Relaxed structures from a DFT study of W on S's site in free-standing monolayer WS2 (2H) under 4% biaxial tension

They can include metastable forms and reference structures, such as a clean host or a free molecule. Learned potentials proposed many of the starting structures, and made any amorphous part.

A slab (S71W37, charge -1, net moment 1 μB), relaxed in HSE06:
108
Lattice="19.7116 0 0 -9.8558 17.0708 0 0 0 19" pbc="T T F"
S -0.024 1.909 7.858
S 3.343 1.858 7.894
S 6.59 1.894 7.938
S 13.132 1.9 7.943
S 16.396 1.895 7.91
S 4.928 4.742 7.934
S 8.213 4.744 7.948
S 11.493 4.744 7.949
S 14.775 4.747 7.941
S -1.657 4.77 7.909
S 1.624 4.803 7.88
S -3.294 7.594 7.942
S -0.009 7.617 7.929
S 3.286 7.597 7.941
S 6.567 7.59 7.948
S 13.136 7.59 7.949
S -4.926 10.428 7.95
S -1.643 10.439 7.946
S 1.642 10.439 7.946
S 4.926 10.433 7.949
S 8.209 10.433 7.948
S 11.496 10.43 7.948
S -6.559 13.261 7.938
S -3.273 13.267 7.946
S 0.004 13.276 7.949
S 3.28 13.275 7.947
S 6.563 13.273 7.942
S 9.855 13.276 7.934
S -8.154 16.092 7.894
S -4.884 16.096 7.934
S -1.627 16.117 7.946
S 1.638 16.12 7.947
S 4.901 16.116 7.932
S 8.154 16.109 7.882
S 9.86 1.897 7.95
S 9.853 7.588 7.951
W 1.656 2.855 9.344
W 9.855 17.053 9.348
W 16.401 0.007 9.429
W 4.936 2.838 9.438
W 14.78 2.847 9.449
W 18.063 2.85 9.408
W -0.02 5.712 9.427
W 3.272 5.69 9.437
W 16.422 5.693 9.448
W -8.203 14.22 9.438
W 8.208 14.237 9.438
W -6.539 17.051 9.422
W 9.86 -0.002 9.465
W 13.134 0.001 9.458
W 8.216 2.845 9.462
W 11.498 2.848 9.464
W 6.565 5.691 9.457
W 9.853 5.692 9.465
W 13.136 5.693 9.462
W -1.648 8.543 9.457
W 1.638 8.541 9.455
W 4.924 8.537 9.462
W 8.209 8.537 9.464
W 11.495 8.537 9.465
W 14.781 8.534 9.464
W -6.57 11.378 9.461
W -3.282 11.378 9.464
W 0 11.381 9.464
W 3.284 11.382 9.464
W 6.568 11.383 9.462
W 9.852 11.384 9.457
W -4.916 14.21 9.455
W -1.637 14.222 9.464
W 1.643 14.226 9.464
W 4.922 14.227 9.456
W -3.266 17.068 9.456
S 3.249 1.878 10.922
S 16.457 1.898 10.947
S -1.628 4.718 10.947
S 1.592 4.704 10.92
S -8.217 16.159 10.924
S 8.223 16.182 10.924
S 6.567 1.896 10.968
S 9.858 1.897 10.979
S 13.146 1.9 10.974
S 4.912 4.735 10.956
S 8.206 4.744 10.976
S 11.496 4.744 10.979
S 14.786 4.741 10.968
S -3.285 7.582 10.973
S -0.006 7.589 10.962
S 3.275 7.577 10.967
S 6.564 7.585 10.976
S 9.852 7.589 10.979
S 13.138 7.588 10.979
S -4.928 10.43 10.978
S -1.642 10.432 10.979
S 1.642 10.431 10.977
S 4.927 10.433 10.978
S 8.212 10.438 10.976
S 11.493 10.437 10.975
S -6.572 13.279 10.968
S -3.28 13.272 10.978
S 0.004 13.275 10.98
S 3.287 13.279 10.978
S 6.575 13.291 10.967
S 9.853 13.292 10.957
S -4.913 16.113 10.956
S -1.636 16.121 10.979
S 1.644 16.122 10.98
S 4.925 16.126 10.964
W 0.168 1.813 11.142

A slab (S71W37, charge -2, net moment 2 μB), relaxed in r2SCAN+rVV10:
108
Lattice="19.7807 0 0 -9.8903 17.1306 0 0 0 19" pbc="T T F"
S 1.669 5 7.869
S 8.044 16.04 7.87
S 3.369 1.883 8.026
S 4.984 4.775 8.023
S 6.618 7.618 8.024
S -0.016 7.68 8.03
S 3.316 7.716 7.988
S 8.25 10.444 8.024
S 1.619 10.511 8.027
S 4.925 10.48 8.011
S 3.246 13.328 8.028
S 6.514 13.255 7.989
S 9.895 13.28 8.023
S -8.188 16.124 8.025
S 4.88 16.159 8.03
S 6.609 1.912 8.076
S 9.907 1.904 8.081
S 13.214 1.899 8.076
S 16.543 1.883 8.08
S -1.602 4.718 8.08
S 11.58 4.741 8.079
S 14.889 4.727 8.093
S 8.279 4.751 8.058
S -3.28 7.591 8.076
S 9.925 7.592 8.055
S 13.222 7.585 8.079
S 11.563 10.439 8.058
S -4.938 10.453 8.08
S -1.669 10.49 8.064
S -6.593 13.304 8.076
S -3.316 13.332 8.084
S -0.034 13.343 8.062
S -4.94 16.175 8.09
S -1.665 16.19 8.084
S 1.619 16.186 8.064
S 0.089 1.852 8.155
W 1.829 3.161 9.408
W 9.717 16.82 9.408
W 0.054 5.774 9.532
W 3.326 5.828 9.49
W 1.656 8.617 9.54
W 4.956 8.597 9.533
W 3.276 11.432 9.547
W 6.571 11.394 9.533
W 4.904 14.243 9.54
W 8.154 14.19 9.49
W 6.566 17.051 9.532
W 6.586 0.011 9.608
W 9.882 0.002 9.599
W -1.562 2.805 9.629
W 11.566 2.844 9.601
W 14.881 2.814 9.598
W 4.95 2.878 9.565
W 8.256 2.861 9.593
W -3.239 5.69 9.598
W 6.617 5.725 9.551
W 9.919 5.701 9.584
W 13.229 5.685 9.602
W -4.922 8.546 9.601
W 11.561 8.544 9.584
W -1.648 8.587 9.581
W 8.257 8.555 9.553
W -3.303 11.426 9.599
W -0.016 11.44 9.576
W 9.888 11.391 9.551
W 13.189 11.403 9.593
W -4.958 14.275 9.607
W -1.666 14.285 9.6
W 1.623 14.279 9.576
W 11.521 14.257 9.565
W -6.578 17.119 9.61
W 3.278 17.118 9.581
W 0.66 1.523 10.809
S 4.942 4.817 11.047
S 1.717 4.897 11.034
S 9.838 13.296 11.047
S 8.157 16.049 11.034
S 16.57 1.823 11.103
S 3.234 1.941 11.107
S 6.584 1.933 11.109
S 9.902 1.906 11.117
S 13.217 1.88 11.117
S -1.536 4.724 11.103
S 11.566 4.748 11.115
S 14.895 4.724 11.116
S 8.251 4.773 11.095
S -3.262 7.598 11.116
S 6.599 7.627 11.064
S 9.9 7.607 11.093
S 13.209 7.594 11.115
S 0.025 7.652 11.073
S 3.315 7.677 11.053
S -4.942 10.456 11.117
S -1.647 10.481 11.109
S 1.644 10.49 11.08
S 4.934 10.475 11.063
S 8.233 10.456 11.064
S 11.53 10.452 11.095
S -6.624 13.315 11.109
S -3.31 13.326 11.124
S -0.012 13.33 11.107
S 3.276 13.316 11.08
S 6.548 13.275 11.053
S 4.924 16.138 11.073
S -8.307 16.211 11.107
S -4.946 16.178 11.131
S -1.657 16.188 11.124
S 1.638 16.171 11.109

A slab (S71W37, charge -2), relaxed in r2SCAN+rVV10:
108
Lattice="19.7807 0 0 -9.8903 17.1306 0 0 0 19" pbc="T T F"
S 3.563 1.786 7.859
S 16.22 1.788 7.861
S 6.716 1.862 8
S 9.891 1.877 8.027
S 13.066 1.863 8
S -1.687 4.847 8.01
S 1.685 4.846 8.011
S 4.988 4.792 8.039
S 8.263 4.781 8.041
S 11.518 4.781 8.041
S 14.792 4.793 8.038
S -4.883 16.124 8.049
S -1.621 16.127 8.043
S 1.623 16.127 8.043
S 4.885 16.125 8.05
S -3.32 7.63 8.088
S 0 7.645 8.089
S 3.32 7.629 8.089
S 6.609 7.654 8.079
S 9.89 7.659 8.076
S 13.17 7.654 8.078
S -4.956 10.484 8.102
S -1.653 10.455 8.097
S 1.653 10.455 8.097
S 4.956 10.483 8.102
S 8.249 10.516 8.103
S 11.531 10.516 8.103
S -6.601 13.347 8.099
S -3.287 13.293 8.084
S 0.001 13.283 8.079
S 3.288 13.293 8.084
S 6.602 13.347 8.099
S 9.89 13.386 8.122
S -8.253 16.241 8.12
S 8.254 16.241 8.121
S 0 2.021 8.304
W 2.081 2.868 9.375
W 17.702 2.871 9.377
W 3.401 0.019 9.547
W 16.382 0.02 9.547
W 5.088 2.817 9.495
W 14.694 2.818 9.496
W 8.283 2.85 9.548
W 11.498 2.85 9.548
W -0.002 5.741 9.581
W 3.317 5.712 9.576
W 6.625 5.727 9.567
W 9.89 5.732 9.571
W 13.155 5.727 9.566
W 16.462 5.714 9.576
W -1.657 8.56 9.615
W 1.657 8.559 9.615
W 4.958 8.574 9.613
W 8.25 8.598 9.606
W 11.53 8.598 9.605
W 14.822 8.575 9.613
W -6.597 11.45 9.623
W -3.293 11.412 9.617
W 0 11.4 9.614
W 3.293 11.412 9.617
W 6.597 11.449 9.624
W 9.89 11.47 9.627
W -1.636 14.25 9.593
W 1.637 14.25 9.593
W -8.222 14.327 9.626
W -4.92 14.26 9.602
W 4.921 14.261 9.602
W 8.222 14.327 9.626
W -3.235 17.108 9.555
W 0.001 17.104 9.564
W 3.237 17.108 9.556
W 0.001 0.069 9.693
W 0.002 2.662 10.66
S 3.476 1.901 11.038
S 16.306 1.902 11.038
S 4.996 4.728 11.049
S 14.784 4.729 11.05
S 6.671 1.886 11.067
S 9.891 1.889 11.08
S 13.11 1.887 11.067
S -1.627 4.665 11.084
S 1.622 4.663 11.083
S 8.259 4.758 11.081
S 11.521 4.758 11.081
S -3.314 7.594 11.122
S 0 7.608 11.121
S 3.314 7.592 11.122
S 6.613 7.614 11.114
S 9.89 7.626 11.113
S 13.167 7.614 11.114
S -4.951 10.477 11.136
S -1.651 10.454 11.138
S 1.651 10.454 11.138
S 4.951 10.476 11.136
S 8.247 10.498 11.138
S 11.534 10.498 11.138
S -3.28 13.316 11.128
S 0.001 13.306 11.123
S 3.281 13.316 11.128
S -6.581 13.357 11.141
S 6.582 13.357 11.141
S 9.891 13.392 11.141
S -4.886 16.18 11.088
S -1.626 16.161 11.098
S 1.628 16.161 11.098
S 4.888 16.181 11.089
S -8.19 16.284 11.132
S 8.192 16.284 11.133

A slab (S71W37, charge -2, net moment 4 μB), relaxed in r2SCAN+rVV10:
108
Lattice="19.7807 0 0 -9.8903 17.1306 0 0 0 19" pbc="T T F"
S 0.001 1.898 7.949
S 3.364 1.868 7.892
S 6.618 1.895 7.947
S 13.164 1.895 7.946
S 16.417 1.867 7.889
S -1.648 4.809 7.917
S 1.652 4.809 7.916
S 4.954 4.762 7.947
S 14.829 4.762 7.946
S -8.204 16.164 7.937
S -4.914 16.157 7.949
S 4.914 16.155 7.946
S 8.205 16.162 7.933
S 9.891 1.898 7.956
S 8.248 4.76 7.955
S 11.535 4.759 7.955
S -3.301 7.628 7.958
S 0.001 7.641 7.959
S 3.303 7.629 7.958
S 6.598 7.62 7.961
S 9.891 7.619 7.963
S 13.186 7.62 7.961
S -4.944 10.47 7.968
S -1.647 10.473 7.968
S 1.648 10.474 7.967
S 4.945 10.47 7.968
S 8.243 10.474 7.967
S 11.539 10.474 7.967
S -6.585 13.317 7.961
S -3.289 13.316 7.966
S 0 13.317 7.967
S 3.29 13.315 7.964
S 6.586 13.316 7.96
S 9.891 13.327 7.961
S -1.638 16.168 7.959
S 1.638 16.168 7.958
W 14.818 2.841 9.449
W 1.737 2.873 9.393
W 18.045 2.87 9.393
W 4.963 2.842 9.45
W 8.248 2.853 9.474
W 11.534 2.853 9.473
W -3.297 5.718 9.46
W 0.003 5.734 9.462
W 3.299 5.718 9.46
W 6.6 5.711 9.471
W 9.892 5.711 9.477
W 13.184 5.71 9.471
W -4.945 8.566 9.482
W -1.65 8.572 9.483
W 1.652 8.572 9.483
W 4.947 8.566 9.482
W 8.244 8.569 9.482
W 11.539 8.569 9.482
W -6.59 11.422 9.486
W -3.294 11.42 9.488
W 0.001 11.419 9.489
W 3.295 11.42 9.488
W 6.592 11.422 9.486
W 9.891 11.429 9.483
W -8.231 14.272 9.473
W -4.935 14.267 9.481
W -1.644 14.271 9.485
W 1.645 14.27 9.484
W 4.936 14.267 9.479
W 8.231 14.272 9.471
W -6.554 17.128 9.456
W -3.281 17.124 9.473
W 0.001 17.126 9.479
W 3.282 17.124 9.471
W 6.555 17.126 9.453
W 9.888 17.104 9.452
S 3.294 1.898 10.964
S 6.598 1.901 10.988
S 9.891 1.901 10.995
S 13.184 1.9 10.987
S 16.488 1.895 10.962
S -1.635 4.724 10.963
S 1.639 4.725 10.964
S 4.947 4.75 10.974
S 14.836 4.748 10.974
S 8.244 4.758 10.993
S 11.54 4.757 10.992
S -3.297 7.606 10.996
S 0.001 7.618 10.995
S 3.299 7.606 10.996
S 6.596 7.61 10.997
S 9.892 7.613 10.998
S 13.187 7.609 10.996
S -4.944 10.466 11.005
S -1.648 10.468 11.008
S 1.649 10.468 11.008
S 4.946 10.466 11.004
S 8.245 10.473 11.002
S 11.537 10.473 11.002
S -6.59 13.328 11.002
S -3.292 13.322 11.005
S 0.001 13.321 11.006
S 3.294 13.322 11.004
S 6.591 13.328 11.001
S 9.89 13.338 10.995
S -8.234 16.212 10.979
S -4.929 16.174 10.991
S -1.643 16.177 11
S 1.645 16.177 10.999
S 4.93 16.174 10.989
S 8.233 16.211 10.979
W -0.002 1.976 11.111

A slab (S71W37, charge -2), relaxed in HSE06:
108
Lattice="19.7116 0 0 -9.8558 17.0708 0 0 0 19" pbc="T T F"
S 1.675 5.04 7.864
S 7.974 15.946 7.866
S 3.377 1.888 8.02
S 4.978 4.762 8.045
S 6.599 7.595 8.043
S 3.309 7.718 8.002
S 4.903 10.447 8.029
S 8.221 10.403 8.043
S 1.609 10.484 8.045
S 6.469 13.192 8.002
S 9.864 13.222 8.045
S 3.225 13.281 8.045
S -8.159 16.045 8.02
S 6.595 1.908 8.093
S 9.873 1.899 8.106
S 13.164 1.893 8.104
S 16.484 1.878 8.127
S -1.597 4.702 8.127
S 8.255 4.736 8.082
S 11.541 4.725 8.106
S 14.836 4.712 8.127
S -3.271 7.569 8.103
S 9.894 7.564 8.079
S 13.177 7.557 8.106
S -0.018 7.669 8.053
S -4.922 10.416 8.106
S 11.524 10.398 8.082
S -1.666 10.457 8.087
S -6.568 13.249 8.093
S -3.3 13.28 8.1
S -0.036 13.298 8.082
S -4.901 16.106 8.095
S -1.652 16.133 8.1
S 1.61 16.13 8.087
S 4.85 16.097 8.054
S 0.101 1.838 8.317
W 1.863 3.219 9.38
W 9.646 16.693 9.381
W 0.069 5.774 9.547
W 3.323 5.839 9.494
W 4.943 8.576 9.546
W 6.543 11.347 9.546
W 8.105 14.118 9.495
W 6.534 16.969 9.548
W 6.572 0.01 9.614
W 9.846 0 9.616
W 11.523 2.835 9.622
W 14.815 2.804 9.627
W 4.942 2.861 9.577
W 8.227 2.853 9.612
W -3.234 5.683 9.627
W 6.601 5.711 9.565
W 9.887 5.681 9.604
W 13.181 5.667 9.626
W -4.907 8.518 9.622
W 8.23 8.525 9.569
W 11.521 8.512 9.604
W -1.645 8.565 9.601
W 1.652 8.604 9.554
W 9.853 11.343 9.565
W -3.291 11.389 9.616
W -0.017 11.404 9.592
W 3.26 11.396 9.562
W 13.141 11.364 9.612
W -4.936 14.218 9.614
W -1.66 14.236 9.613
W 1.614 14.229 9.592
W 4.874 14.184 9.554
W 11.492 14.203 9.577
W -6.546 17.054 9.581
W 3.259 17.058 9.601
W -1.59 2.815 9.692
W 0.656 1.521 10.659
S 4.925 4.804 11.042
S 1.733 4.909 11.035
S 9.801 13.247 11.043
S 8.116 15.96 11.036
S 16.485 1.799 11.128
S 3.188 1.927 11.075
S 6.563 1.921 11.118
S 9.864 1.898 11.13
S 13.16 1.87 11.136
S -1.529 4.74 11.127
S 11.524 4.732 11.133
S 14.839 4.71 11.136
S 8.222 4.76 11.108
S -3.253 7.583 11.136
S 0.031 7.64 11.083
S 6.577 7.603 11.074
S 9.865 7.581 11.107
S 13.162 7.569 11.133
S 3.308 7.668 11.06
S -4.925 10.423 11.13
S 4.913 10.441 11.073
S 8.202 10.417 11.074
S 11.487 10.415 11.108
S -1.642 10.452 11.122
S 1.636 10.462 11.092
S 6.513 13.217 11.061
S -6.595 13.27 11.118
S -3.299 13.282 11.132
S -0.016 13.287 11.117
S 3.257 13.268 11.092
S -4.931 16.123 11.115
S -1.654 16.132 11.132
S 1.626 16.112 11.122
S 4.898 16.07 11.083
S -8.288 16.187 11.076

A slab (S71W37, charge +2), relaxed in HSE06:
108
Lattice="19.7116 0 0 -9.8558 17.0708 0 0 0 19" pbc="T T F"
S -0.006 1.893 7.899
S 16.372 1.85 8
S 3.329 1.85 8.001
S 6.584 1.892 8.036
S 9.85 1.894 8.039
S 13.117 1.892 8.035
S 4.924 4.74 8.03
S 8.211 4.74 8.036
S 11.49 4.74 8.036
S 14.776 4.74 8.029
S -1.634 4.803 8
S 1.624 4.802 8.001
S -3.299 7.601 8.035
S -0.005 7.639 8.028
S 3.288 7.6 8.035
S 6.568 7.585 8.036
S 9.85 7.584 8.035
S 13.133 7.585 8.036
S -4.933 10.429 8.039
S -1.65 10.442 8.04
S 1.639 10.442 8.04
S 4.923 10.429 8.039
S 8.208 10.425 8.036
S 11.493 10.426 8.036
S -6.565 13.259 8.035
S -3.28 13.266 8.04
S -0.005 13.274 8.043
S 3.27 13.266 8.04
S 6.555 13.259 8.035
S 9.851 13.272 8.029
S -8.156 16.099 8
S -4.885 16.091 8.028
S -1.636 16.114 8.04
S 1.625 16.114 8.04
S 4.875 16.092 8.028
S 8.145 16.098 8
W 1.635 2.84 9.478
W 4.93 2.836 9.54
W 14.771 2.836 9.54
W 18.064 2.842 9.475
W -3.289 5.697 9.539
W -0.005 5.738 9.524
W 3.278 5.696 9.54
W -8.21 14.219 9.54
W 8.199 14.219 9.539
W -6.531 17.042 9.525
W 6.521 17.042 9.525
W 9.851 17.068 9.475
W 8.213 2.845 9.558
W 11.488 2.845 9.558
W 6.565 5.687 9.552
W 9.851 5.689 9.556
W 13.136 5.687 9.552
W -1.653 8.548 9.557
W 1.643 8.548 9.557
W 4.928 8.535 9.558
W 8.21 8.531 9.556
W 11.491 8.531 9.555
W 14.773 8.535 9.557
W -3.292 11.377 9.562
W -0.005 11.382 9.563
W 3.281 11.377 9.562
W 6.565 11.372 9.557
W 9.851 11.378 9.551
W 13.136 11.371 9.557
W -4.922 14.21 9.557
W -1.644 14.22 9.563
W 1.633 14.22 9.563
W 4.912 14.21 9.556
W -3.274 17.064 9.557
W -0.005 17.069 9.562
W 3.264 17.064 9.557
S 3.269 1.871 11.036
S 16.432 1.871 11.036
S -1.623 4.741 11.035
S 1.612 4.741 11.036
S -8.204 16.14 11.035
S 8.194 16.14 11.035
W -0.008 1.892 11.101
S 6.568 1.896 11.071
S 9.851 1.898 11.08
S 13.134 1.896 11.07
S 4.919 4.736 11.062
S 8.207 4.743 11.075
S 11.494 4.743 11.074
S 14.782 4.737 11.062
S -3.294 7.585 11.07
S -0.006 7.609 11.068
S 3.283 7.585 11.071
S 6.568 7.581 11.074
S 9.851 7.584 11.076
S 13.133 7.581 11.074
S -4.937 10.427 11.08
S -1.65 10.435 11.082
S 1.64 10.435 11.082
S 4.926 10.427 11.08
S 8.212 10.428 11.074
S 11.489 10.428 11.074
S -6.577 13.271 11.07
S -3.286 13.269 11.082
S -0.005 13.274 11.085
S 3.276 13.269 11.082
S 6.566 13.271 11.07
S 9.851 13.278 11.061
S -4.912 16.107 11.068
S -1.641 16.118 11.083
S 1.631 16.118 11.082
S 4.901 16.107 11.068

A slab (S71W37, charge +1, net moment 1 μB), relaxed in HSE06:
108
Lattice="19.7116 0 0 -9.8558 17.0708 0 0 0 19" pbc="T T F"
S 1.677 4.995 7.873
S 8.011 15.966 7.873
S 3.418 1.882 7.971
S 4.999 4.778 8.013
S -0.022 7.645 8.045
S 6.606 7.596 8.028
S 3.313 7.697 7.989
S 4.908 10.443 8.014
S 8.223 10.396 8.028
S 1.612 10.472 8.036
S 6.489 13.198 7.99
S 9.861 13.198 8.013
S 3.236 13.284 8.036
S -8.134 16.016 7.972
S 4.867 16.112 8.045
S 6.596 1.924 8.074
S 9.872 1.901 8.086
S 13.155 1.898 8.085
S 16.46 1.896 8.085
S -1.626 4.713 8.085
S 8.262 4.737 8.062
S 11.536 4.728 8.086
S 14.817 4.723 8.103
S -3.28 7.574 8.085
S 9.895 7.564 8.061
S 13.172 7.561 8.086
S -4.924 10.416 8.086
S 11.527 10.392 8.062
S -1.668 10.453 8.072
S -6.581 13.241 8.074
S -3.313 13.288 8.086
S -0.039 13.299 8.068
S -4.93 16.124 8.075
S -1.666 16.141 8.086
S 1.612 16.134 8.072
S 0.088 1.846 8.332
W 1.917 3.15 9.344
W 9.729 16.681 9.344
W 0.033 5.74 9.539
W 3.353 5.812 9.485
W 1.652 8.58 9.544
W 4.947 8.569 9.535
W 6.551 11.347 9.535
W 8.142 14.107 9.485
W 4.894 14.195 9.544
W 6.544 17.017 9.539
W 3.279 0.004 9.572
W 6.548 0.023 9.6
W 9.842 0.009 9.603
W 11.518 2.839 9.609
W 14.807 2.818 9.61
W 4.949 2.897 9.56
W 8.233 2.857 9.599
W -3.25 5.683 9.61
W 6.611 5.712 9.554
W 9.886 5.683 9.591
W 13.17 5.674 9.612
W -4.913 8.521 9.609
W 8.235 8.523 9.558
W 11.52 8.512 9.591
W -1.648 8.557 9.589
W 9.858 11.335 9.555
W -3.3 11.388 9.603
W -0.02 11.401 9.58
W 3.267 11.391 9.551
W 13.14 11.357 9.599
W -4.96 14.233 9.6
W -1.67 14.241 9.6
W 1.615 14.232 9.58
W 11.465 14.182 9.561
W 3.264 17.064 9.589
W -1.638 2.843 9.657
W 0.61 1.545 10.678
S 4.945 4.814 11.049
S 1.74 4.864 10.998
S 9.802 13.226 11.049
S 8.156 15.978 10.998
S 16.468 1.829 11.127
S 3.197 1.928 11.091
S 6.559 1.936 11.106
S 9.863 1.901 11.124
S 13.156 1.877 11.126
S -1.563 4.739 11.127
S 11.519 4.735 11.125
S 14.818 4.722 11.127
S 8.23 4.759 11.103
S -3.261 7.584 11.126
S 0.024 7.617 11.073
S 3.315 7.649 11.052
S 6.584 7.605 11.067
S 9.867 7.581 11.101
S 13.157 7.572 11.125
S -4.928 10.423 11.124
S -1.646 10.449 11.112
S 4.919 10.437 11.065
S 8.204 10.411 11.068
S 11.492 10.409 11.103
S 1.638 10.452 11.08
S 6.532 13.221 11.052
S -6.61 13.268 11.106
S -3.313 13.291 11.119
S -0.02 13.289 11.107
S 3.266 13.271 11.08
S -4.961 16.141 11.11
S -1.668 16.14 11.119
S 1.626 16.117 11.112
S 4.913 16.087 11.073
S -8.284 16.183 11.091

A slab (S71W37, charge +1, net moment 1 μB), relaxed in HSE06:
108
Lattice="19.7116 0 0 -9.8558 17.0708 0 0 0 19" pbc="T T F"
S -0.012 1.904 7.839
S 3.357 1.863 7.914
S 1.618 4.847 7.901
S -8.147 16.077 7.912
S 8.109 16.091 7.9
S 6.577 1.914 8.008
S 9.858 1.907 8.021
S 13.145 1.909 8.018
S 16.44 1.91 7.992
S -1.647 4.723 7.992
S 4.935 4.743 7.985
S 8.218 4.745 8.015
S 11.502 4.745 8.023
S 14.786 4.741 8.019
S -3.294 7.577 8.017
S -0.021 7.622 7.988
S 3.285 7.612 7.985
S 6.572 7.59 8.004
S 9.858 7.586 8.017
S 13.14 7.583 8.023
S -4.936 10.425 8.02
S -1.656 10.44 8.011
S 1.631 10.446 8
S 4.921 10.436 7.999
S 8.212 10.43 8.004
S 11.498 10.427 8.015
S -6.582 13.264 8.007
S -3.288 13.27 8.01
S -0.011 13.284 8.009
S 3.267 13.28 8
S 6.549 13.265 7.985
S 9.858 13.271 7.984
S -4.886 16.098 7.98
S -1.638 16.128 8.01
S 1.629 16.131 8.011
S 4.886 16.123 7.988
W 1.659 2.863 9.317
W 9.848 17.046 9.315
W 6.572 0.007 9.519
W 9.851 0.007 9.534
W 13.131 0.006 9.526
W 16.403 0.009 9.479
W -1.561 2.798 9.504
W 4.906 2.849 9.503
W 14.804 2.847 9.53
W 8.21 2.853 9.536
W 11.502 2.85 9.54
W -0.02 5.706 9.479
W 3.278 5.698 9.476
W 6.564 5.692 9.521
W 9.855 5.693 9.538
W 13.145 5.688 9.542
W 16.435 5.672 9.53
W -1.652 8.541 9.526
W 1.635 8.545 9.509
W 4.923 8.541 9.516
W 8.211 8.537 9.527
W 11.495 8.535 9.538
W 14.782 8.53 9.54
W -3.294 11.381 9.534
W -0.009 11.386 9.526
W 3.277 11.385 9.519
W 6.564 11.382 9.516
W 9.851 11.386 9.521
W 13.133 11.38 9.535
W -4.934 14.221 9.519
W -1.65 14.23 9.529
W 1.633 14.231 9.526
W 4.916 14.228 9.509
W 8.203 14.229 9.476
W 11.484 14.243 9.503
W -6.552 17.06 9.455
S 1.605 4.701 10.94
S 8.23 16.176 10.939
S 3.161 1.857 10.994
S 6.544 1.907 11.036
S 16.491 1.881 11.024
S -1.596 4.693 11.024
S 4.899 4.747 11.018
S -3.278 7.573 11.05
S -0.004 7.585 11.022
S 3.274 7.578 11.018
S 6.56 7.59 11.039
S -1.648 10.435 11.048
S 1.637 10.433 11.037
S 4.922 10.436 11.036
S 8.206 10.44 11.038
S -6.593 13.295 11.036
S -3.295 13.281 11.047
S -0.007 13.282 11.046
S 3.281 13.281 11.037
S 6.572 13.292 11.018
S 9.837 13.3 11.017
S -4.936 16.127 11.014
S -1.651 16.129 11.047
S 1.638 16.126 11.048
S 4.927 16.126 11.022
S -8.241 16.249 10.993
S 9.853 1.903 11.055
S 13.157 1.898 11.05
S 8.202 4.749 11.051
S 11.499 4.744 11.059
S 14.797 4.734 11.054
S 9.849 7.591 11.054
S 13.139 7.586 11.059
S -4.934 10.432 11.055
S 11.487 10.439 11.05
W 0.462 1.626 11.161

A slab (S71W37, net moment 2 μB), relaxed in HSE06:
108
Lattice="19.7116 0 0 -9.8558 17.0708 0 0 0 19" pbc="T T F"
S 0.013 1.906 7.835
S 3.311 1.891 7.891
S 6.576 1.897 7.924
S 9.849 1.896 7.929
S 13.12 1.894 7.92
S 16.368 1.858 7.874
S 4.934 4.745 7.92
S 8.215 4.743 7.931
S 11.496 4.742 7.932
S 14.783 4.74 7.922
S -1.63 4.786 7.876
S 1.649 4.766 7.892
S -3.29 7.586 7.931
S 0.001 7.608 7.916
S 3.288 7.591 7.925
S 6.572 7.588 7.931
S 9.857 7.588 7.935
S 13.14 7.586 7.936
S -4.933 10.429 7.938
S -1.65 10.432 7.932
S 1.638 10.433 7.928
S 4.924 10.427 7.93
S 8.212 10.431 7.932
S 11.497 10.432 7.936
S -6.574 13.273 7.931
S -3.288 13.27 7.931
S -0.01 13.271 7.929
S 3.268 13.263 7.924
S 6.558 13.26 7.92
S 9.854 13.279 7.922
S -8.165 16.109 7.873
S -4.906 16.112 7.914
S -1.643 16.117 7.927
S 1.622 16.114 7.923
S 4.878 16.094 7.905
S 8.147 16.09 7.873
W 18.058 2.833 9.339
W 9.841 17.066 9.333
W 3.305 0.006 9.415
W 6.573 -0.001 9.442
W 1.641 2.843 9.387
W 4.928 2.846 9.431
W 8.21 2.845 9.447
W 11.492 2.843 9.446
W 14.775 2.834 9.425
W -3.275 5.679 9.432
W 0.014 5.702 9.417
W 3.286 5.689 9.432
W 6.571 5.691 9.445
W 13.143 5.686 9.447
W -1.644 8.534 9.445
W 1.642 8.537 9.443
W 4.926 8.533 9.448
W -0.006 11.377 9.449
W 3.279 11.375 9.447
W 6.565 11.376 9.447
W 9.853 11.385 9.447
W -8.217 14.241 9.432
W -4.928 14.225 9.444
W -1.648 14.222 9.448
W 1.632 14.219 9.445
W 4.911 14.211 9.435
W 8.199 14.225 9.425
W 6.53 17.049 9.401
W -0.008 17.068 9.446
W 3.264 17.063 9.435
W 9.856 5.69 9.45
W 8.213 8.536 9.451
W 11.498 8.535 9.453
W 14.783 8.531 9.454
W -3.289 11.378 9.452
W 13.137 11.382 9.454
S 3.25 1.897 10.931
S 16.456 1.866 10.912
S -1.592 4.688 10.92
S 1.625 4.709 10.932
S 4.907 16.111 10.94
S -8.233 16.197 10.917
S 8.201 16.168 10.91
S 6.561 1.897 10.959
S 9.85 1.894 10.965
S 13.14 1.89 10.953
S 4.923 4.738 10.954
S 8.211 4.741 10.965
S 11.5 4.738 10.965
S 14.795 4.728 10.952
S -3.278 7.57 10.961
S 0.003 7.583 10.953
S 3.281 7.578 10.96
S 6.569 7.585 10.966
S 9.855 7.586 10.969
S 13.142 7.581 10.969
S -4.932 10.43 10.971
S -1.646 10.427 10.967
S 1.638 10.428 10.965
S 4.923 10.429 10.965
S 8.211 10.436 10.966
S 11.493 10.436 10.969
S -6.582 13.293 10.961
S -3.291 13.277 10.967
S -0.007 13.273 10.966
S 3.276 13.271 10.962
S 6.565 13.28 10.954
S 9.85 13.296 10.951
S -4.929 16.126 10.952
S -1.648 16.12 10.964
S 1.632 16.117 10.961
W -0.148 1.797 11.165
